Relaxed structures from a DFT study of gaseous BiO; name: bismuth monoxide

They can include metastable forms and fragments. An ion may have rearranged or come apart. Learned potentials proposed many of the starting structures.

The neutral form of BiO (1 Bi and 1 O atoms, doublet), relaxed in ωB97X-D3(BJ):
2
pbc="F F F"
Bi -0.746 0.075 0.572
O 0.746 -0.075 -0.572

The cation of BiO (1 Bi and 1 O atoms, charge +1, singlet), relaxed in ωB97X-D3(BJ):
2
pbc="F F F"
Bi -0.741 0.079 0.531
O 0.741 -0.079 -0.531

The anion of BiO (1 Bi and 1 O atoms, charge -1, triplet), relaxed in ωB97X-D3(BJ):
2
pbc="F F F"
Bi -0.773 0.099 0.591
O 0.773 -0.099 -0.591
